Relaxed structures: Na4H2O2BrCl

A uniaxial stress strained Na4H2O2BrCl along [010]. Positive strain is tensile. Indices refer to the conventional cell of the ordered crystal (Pm). The atoms and the rest of the lattice relaxed, so that the only stress is the imposed one.

Na4H2O2BrCl (Pm), relaxed in HSE06 (our DFT code):
{"group": "Pm", "cell": {"a": 6.244, "b": 3.699, "c": 7.403, "beta": 107.6}, "sites": [["Br", "1a", 0.3086, 0, 0.1999], ["Cl", "1b", 0.7067, 0.5, 0.8013], ["H", "1a", 0.3512, 0, 0.716], ["H", "1b", 0.6526, 0.5, 0.2881], ["Na", "1a", 0.7999, 0, 0.1139], ["Na", "1a", 0.8094, 0, 0.5387], ["Na", "1b", 0.1812, 0.5, 0.875], ["Na", "1b", 0.1867, 0.5, 0.4657], ["O", "1a", 0.1897, 0, 0.6754], ["O", "1b", 0.814, 0.5, 0.326]]}

Na4H2O2BrCl (Pm), relaxed in CAM-B3LYP (our DFT code):
{"group": "Pm", "cell": {"a": 6.233, "b": 3.673, "c": 7.344, "beta": 107.26}, "sites": [["Br", "1a", 0.3063, 0, 0.1984], ["Cl", "1b", 0.7102, 0.5, 0.8032], ["H", "1a", 0.3508, 0, 0.7146], ["H", "1b", 0.6527, 0.5, 0.2894], ["Na", "1a", 0.8017, 0, 0.115], ["Na", "1a", 0.8126, 0, 0.5406], ["Na", "1b", 0.1794, 0.5, 0.874], ["Na", "1b", 0.1831, 0.5, 0.4637], ["O", "1a", 0.1894, 0, 0.674], ["O", "1b", 0.8139, 0.5, 0.3272]]}

Na4H2O2BrCl (Pm), -1% uniaxial strain along [010], relaxed in HSE06 (our DFT code):
{"group": "Pm", "cell": {"a": 6.263, "b": 3.662, "c": 7.424, "beta": 107.54}, "sites": [["Br", "1a", 0.308, 0, 0.1996], ["Cl", "1b", 0.7081, 0.5, 0.8019], ["H", "1a", 0.351, 0, 0.7156], ["H", "1b", 0.6527, 0.5, 0.2884], ["Na", "1a", 0.8003, 0, 0.1138], ["Na", "1a", 0.8098, 0, 0.5393], ["Na", "1b", 0.1807, 0.5, 0.875], ["Na", "1b", 0.1856, 0.5, 0.465], ["O", "1a", 0.1901, 0, 0.6751], ["O", "1b", 0.8136, 0.5, 0.3263]]}

Na4H2O2BrCl (Pm), -1% uniaxial strain along [010], relaxed in PBEsol (our DFT code):
{"group": "Pm", "cell": {"a": 6.129, "b": 3.644, "c": 7.397, "beta": 107.8}, "sites": [["Br", "1a", 0.3107, 0, 0.1998], ["Cl", "1b", 0.6998, 0.5, 0.7999], ["H", "1a", 0.3608, 0, 0.7188], ["H", "1b", 0.644, 0.5, 0.2856], ["Na", "1a", 0.7977, 0, 0.1134], ["Na", "1a", 0.8064, 0, 0.5379], ["Na", "1b", 0.1846, 0.5, 0.8753], ["Na", "1b", 0.1912, 0.5, 0.4674], ["O", "1a", 0.1934, 0, 0.6762], ["O", "1b", 0.8114, 0.5, 0.3257]]}

Na4H2O2BrCl (Pm), -1% uniaxial strain along [010], relaxed in r2SCAN (our DFT code):
{"group": "Pm", "cell": {"a": 6.148, "b": 3.66, "c": 7.362, "beta": 107.55}, "sites": [["Br", "1a", 0.3097, 0, 0.1991], ["Cl", "1b", 0.7013, 0.5, 0.8004], ["H", "1a", 0.354, 0, 0.7179], ["H", "1b", 0.6508, 0.5, 0.287], ["Na", "1a", 0.7983, 0, 0.1134], ["Na", "1a", 0.8067, 0, 0.5382], ["Na", "1b", 0.183, 0.5, 0.8752], ["Na", "1b", 0.1914, 0.5, 0.467], ["O", "1a", 0.1895, 0, 0.6751], ["O", "1b", 0.8152, 0.5, 0.3266]]}

Na4H2O2BrCl (Pm), -1% uniaxial strain along [010], relaxed in CAM-B3LYP (our DFT code):
{"group": "Pm", "cell": {"a": 6.253, "b": 3.637, "c": 7.364, "beta": 107.18}, "sites": [["Br", "1a", 0.3057, 0, 0.1979], ["Cl", "1b", 0.7117, 0.5, 0.8039], ["H", "1a", 0.3506, 0, 0.714], ["H", "1b", 0.6528, 0.5, 0.2899], ["Na", "1a", 0.802, 0, 0.1151], ["Na", "1a", 0.8132, 0, 0.5413], ["Na", "1b", 0.179, 0.5, 0.8739], ["Na", "1b", 0.1819, 0.5, 0.4628], ["O", "1a", 0.1898, 0, 0.6736], ["O", "1b", 0.8134, 0.5, 0.3276]]}

Na4H2O2BrCl (Pm), -1% uniaxial strain along [010], relaxed in LDA (SIESTA):
{"group": "Pm", "cell": {"a": 5.925, "b": 3.568, "c": 7.245, "beta": 108.1}, "sites": [["Br", "1a", 0.3123, 0, 0.2006], ["Cl", "1b", 0.6923, 0.5, 0.797], ["H", "1a", 0.372, 0, 0.7231], ["H", "1b", 0.6342, 0.5, 0.2822], ["Na", "1a", 0.7962, 0, 0.1131], ["Na", "1a", 0.804, 0, 0.5359], ["Na", "1b", 0.1864, 0.5, 0.8752], ["Na", "1b", 0.1966, 0.5, 0.4706], ["O", "1a", 0.1963, 0, 0.6775], ["O", "1b", 0.8098, 0.5, 0.3248]]}

Na4H2O2BrCl (Pm), -2% uniaxial strain along [010], relaxed in HSE06 (our DFT code):
{"group": "Pm", "cell": {"a": 6.283, "b": 3.625, "c": 7.445, "beta": 107.51}, "sites": [["Br", "1a", 0.3075, 0, 0.1994], ["Cl", "1b", 0.7094, 0.5, 0.8024], ["H", "1a", 0.3509, 0, 0.7153], ["H", "1b", 0.6528, 0.5, 0.2886], ["Na", "1a", 0.8008, 0, 0.1138], ["Na", "1a", 0.8103, 0, 0.5397], ["Na", "1b", 0.1801, 0.5, 0.8751], ["Na", "1b", 0.1846, 0.5, 0.4644], ["O", "1a", 0.1904, 0, 0.6748], ["O", "1b", 0.8132, 0.5, 0.3265]]}

Na4H2O2BrCl (Pm), -2% uniaxial strain along [010], relaxed in PBEsol (our DFT code):
{"group": "Pm", "cell": {"a": 6.147, "b": 3.607, "c": 7.421, "beta": 107.81}, "sites": [["Br", "1a", 0.3103, 0, 0.1997], ["Cl", "1b", 0.7008, 0.5, 0.8001], ["H", "1a", 0.3607, 0, 0.7187], ["H", "1b", 0.6441, 0.5, 0.2856], ["Na", "1a", 0.7981, 0, 0.1133], ["Na", "1a", 0.8068, 0, 0.5383], ["Na", "1b", 0.1839, 0.5, 0.8754], ["Na", "1b", 0.1904, 0.5, 0.4669], ["O", "1a", 0.1937, 0, 0.6761], ["O", "1b", 0.8111, 0.5, 0.3258]]}

Na4H2O2BrCl (Pm), -2% uniaxial strain along [010], relaxed in r2SCAN (our DFT code):
{"group": "Pm", "cell": {"a": 6.166, "b": 3.623, "c": 7.384, "beta": 107.55}, "sites": [["Br", "1a", 0.3092, 0, 0.1989], ["Cl", "1b", 0.7025, 0.5, 0.8008], ["H", "1a", 0.3539, 0, 0.7177], ["H", "1b", 0.651, 0.5, 0.2872], ["Na", "1a", 0.7988, 0, 0.1133], ["Na", "1a", 0.8072, 0, 0.5387], ["Na", "1b", 0.1823, 0.5, 0.8753], ["Na", "1b", 0.1904, 0.5, 0.4665], ["O", "1a", 0.1898, 0, 0.675], ["O", "1b", 0.8149, 0.5, 0.3267]]}

Na4H2O2BrCl (Pm), -2% uniaxial strain along [010], relaxed in CAM-B3LYP (our DFT code):
{"group": "Pm", "cell": {"a": 6.272, "b": 3.6, "c": 7.385, "beta": 107.12}, "sites": [["Br", "1a", 0.305, 0, 0.1976], ["Cl", "1b", 0.7131, 0.5, 0.8045], ["H", "1a", 0.3504, 0, 0.7135], ["H", "1b", 0.6529, 0.5, 0.2902], ["Na", "1a", 0.8025, 0, 0.1151], ["Na", "1a", 0.8138, 0, 0.542], ["Na", "1b", 0.1785, 0.5, 0.8739], ["Na", "1b", 0.1807, 0.5, 0.462], ["O", "1a", 0.1901, 0, 0.6733], ["O", "1b", 0.813, 0.5, 0.3279]]}

Na4H2O2BrCl (Pm), -2% uniaxial strain along [010], relaxed in LDA (SIESTA):
{"group": "Pm", "cell": {"a": 5.942, "b": 3.532, "c": 7.272, "beta": 108.14}, "sites": [["Br", "1a", 0.312, 0, 0.2006], ["Cl", "1b", 0.6931, 0.5, 0.7972], ["H", "1a", 0.3718, 0, 0.7231], ["H", "1b", 0.6345, 0.5, 0.2822], ["Na", "1a", 0.7967, 0, 0.113], ["Na", "1a", 0.8044, 0, 0.5361], ["Na", "1b", 0.1855, 0.5, 0.8753], ["Na", "1b", 0.1958, 0.5, 0.4702], ["O", "1a", 0.1964, 0, 0.6775], ["O", "1b", 0.8097, 0.5, 0.3248]]}

Na4H2O2BrCl (Pm), -3% uniaxial strain along [010], relaxed in HSE06 (our DFT code):
{"group": "Pm", "cell": {"a": 6.303, "b": 3.588, "c": 7.468, "beta": 107.47}, "sites": [["Br", "1a", 0.3069, 0, 0.1991], ["Cl", "1b", 0.7109, 0.5, 0.803], ["H", "1a", 0.3507, 0, 0.7149], ["H", "1b", 0.6529, 0.5, 0.2888], ["Na", "1a", 0.8014, 0, 0.1138], ["Na", "1a", 0.8107, 0, 0.5403], ["Na", "1b", 0.1795, 0.5, 0.8751], ["Na", "1b", 0.1835, 0.5, 0.4637], ["O", "1a", 0.1907, 0, 0.6745], ["O", "1b", 0.8128, 0.5, 0.3267]]}

Na4H2O2BrCl (Pm), -3% uniaxial strain along [010], relaxed in PBEsol (our DFT code):
{"group": "Pm", "cell": {"a": 6.165, "b": 3.57, "c": 7.445, "beta": 107.81}, "sites": [["Br", "1a", 0.3098, 0, 0.1996], ["Cl", "1b", 0.702, 0.5, 0.8005], ["H", "1a", 0.3606, 0, 0.7185], ["H", "1b", 0.6443, 0.5, 0.2857], ["Na", "1a", 0.7987, 0, 0.1132], ["Na", "1a", 0.8072, 0, 0.5387], ["Na", "1b", 0.1831, 0.5, 0.8755], ["Na", "1b", 0.1895, 0.5, 0.4664], ["O", "1a", 0.194, 0, 0.676], ["O", "1b", 0.8108, 0.5, 0.3259]]}

Na4H2O2BrCl (Pm), -3% uniaxial strain along [010], relaxed in r2SCAN (our DFT code):
{"group": "Pm", "cell": {"a": 6.185, "b": 3.586, "c": 7.408, "beta": 107.54}, "sites": [["Br", "1a", 0.3087, 0, 0.1988], ["Cl", "1b", 0.7037, 0.5, 0.8012], ["H", "1a", 0.3537, 0, 0.7174], ["H", "1b", 0.6512, 0.5, 0.2874], ["Na", "1a", 0.7992, 0, 0.1132], ["Na", "1a", 0.8077, 0, 0.5391], ["Na", "1b", 0.1816, 0.5, 0.8754], ["Na", "1b", 0.1894, 0.5, 0.4659], ["O", "1a", 0.1901, 0, 0.6748], ["O", "1b", 0.8146, 0.5, 0.3269]]}

Na4H2O2BrCl (Pm), -3% uniaxial strain along [010], relaxed in CAM-B3LYP (our DFT code):
{"group": "Pm", "cell": {"a": 6.292, "b": 3.564, "c": 7.407, "beta": 107.05}, "sites": [["Br", "1a", 0.3043, 0, 0.1972], ["Cl", "1b", 0.7146, 0.5, 0.8052], ["H", "1a", 0.3502, 0, 0.713], ["H", "1b", 0.653, 0.5, 0.2906], ["Na", "1a", 0.803, 0, 0.1152], ["Na", "1a", 0.8144, 0, 0.5427], ["Na", "1b", 0.1781, 0.5, 0.8739], ["Na", "1b", 0.1795, 0.5, 0.4612], ["O", "1a", 0.1904, 0, 0.6729], ["O", "1b", 0.8126, 0.5, 0.3282]]}

Na4H2O2BrCl (Pm), -3% uniaxial strain along [010], relaxed in LDA (SIESTA):
{"group": "Pm", "cell": {"a": 5.958, "b": 3.496, "c": 7.299, "beta": 108.15}, "sites": [["Br", "1a", 0.3117, 0, 0.2004], ["Cl", "1b", 0.694, 0.5, 0.7975], ["H", "1a", 0.3716, 0, 0.7229], ["H", "1b", 0.6347, 0.5, 0.2824], ["Na", "1a", 0.7971, 0, 0.113], ["Na", "1a", 0.8048, 0, 0.5365], ["Na", "1b", 0.1848, 0.5, 0.8754], ["Na", "1b", 0.195, 0.5, 0.4696], ["O", "1a", 0.1967, 0, 0.6773], ["O", "1b", 0.8095, 0.5, 0.325]]}

Na4H2O2BrCl (Pm), -3% uniaxial strain along [010], other dimensions held, relaxed in HSE06 (our DFT code):
{"group": "Pm", "cell": {"a": 6.249, "b": 3.588, "c": 7.403, "beta": 107.59}, "sites": [["Br", "1a", 0.3083, 0, 0.1999], ["Cl", "1b", 0.7074, 0.5, 0.8014], ["H", "1a", 0.3527, 0, 0.7165], ["H", "1b", 0.6515, 0.5, 0.2876], ["Na", "1a", 0.8005, 0, 0.1129], ["Na", "1a", 0.8093, 0, 0.5394], ["Na", "1b", 0.1802, 0.5, 0.8758], ["Na", "1b", 0.186, 0.5, 0.465], ["O", "1a", 0.1912, 0, 0.6756], ["O", "1b", 0.8129, 0.5, 0.3259]]}

Na4H2O2BrCl (Pm), -3% uniaxial strain along [010], other dimensions held, relaxed in PBEsol (our DFT code):
{"group": "Pm", "cell": {"a": 6.111, "b": 3.57, "c": 7.375, "beta": 107.76}, "sites": [["Br", "1a", 0.3108, 0, 0.1999], ["Cl", "1b", 0.6994, 0.5, 0.7997], ["H", "1a", 0.3624, 0, 0.7197], ["H", "1b", 0.6429, 0.5, 0.2849], ["Na", "1a", 0.798, 0, 0.1124], ["Na", "1a", 0.8061, 0, 0.5383], ["Na", "1b", 0.1837, 0.5, 0.8761], ["Na", "1b", 0.1915, 0.5, 0.4671], ["O", "1a", 0.1944, 0, 0.6766], ["O", "1b", 0.8109, 0.5, 0.3254]]}

Na4H2O2BrCl (Pm), -3% uniaxial strain along [010], other dimensions held, relaxed in r2SCAN (our DFT code):
{"group": "Pm", "cell": {"a": 6.13, "b": 3.586, "c": 7.34, "beta": 107.56}, "sites": [["Br", "1a", 0.31, 0, 0.1994], ["Cl", "1b", 0.7008, 0.5, 0.7999], ["H", "1a", 0.3554, 0, 0.719], ["H", "1b", 0.65, 0.5, 0.2862], ["Na", "1a", 0.7987, 0, 0.1123], ["Na", "1a", 0.8062, 0, 0.5384], ["Na", "1b", 0.182, 0.5, 0.8761], ["Na", "1b", 0.1918, 0.5, 0.467], ["O", "1a", 0.1904, 0, 0.6757], ["O", "1b", 0.8148, 0.5, 0.3262]]}

Na4H2O2BrCl (Pm), -3% uniaxial strain along [010], other dimensions held, relaxed in CAM-B3LYP (our DFT code):
{"group": "Pm", "cell": {"a": 6.238, "b": 3.564, "c": 7.344, "beta": 107.38}, "sites": [["Br", "1a", 0.306, 0, 0.1987], ["Cl", "1b", 0.7106, 0.5, 0.8029], ["H", "1a", 0.3524, 0, 0.7154], ["H", "1b", 0.6515, 0.5, 0.2887], ["Na", "1a", 0.8022, 0, 0.1139], ["Na", "1a", 0.8124, 0, 0.5411], ["Na", "1b", 0.1785, 0.5, 0.8749], ["Na", "1b", 0.1826, 0.5, 0.4631], ["O", "1a", 0.191, 0, 0.6745], ["O", "1b", 0.8127, 0.5, 0.3269]]}

Na4H2O2BrCl (Pm), -3% uniaxial strain along [010], other dimensions held, relaxed in LDA (SIESTA):
{"group": "Pm", "cell": {"a": 5.91, "b": 3.496, "c": 7.219, "beta": 108.07}, "sites": [["Br", "1a", 0.3126, 0, 0.2009], ["Cl", "1b", 0.692, 0.5, 0.7967], ["H", "1a", 0.3731, 0, 0.7242], ["H", "1b", 0.6336, 0.5, 0.2814], ["Na", "1a", 0.7966, 0, 0.1118], ["Na", "1a", 0.8038, 0, 0.5363], ["Na", "1b", 0.1848, 0.5, 0.8762], ["Na", "1b", 0.1968, 0.5, 0.4702], ["O", "1a", 0.1969, 0, 0.678], ["O", "1b", 0.8097, 0.5, 0.3244]]}
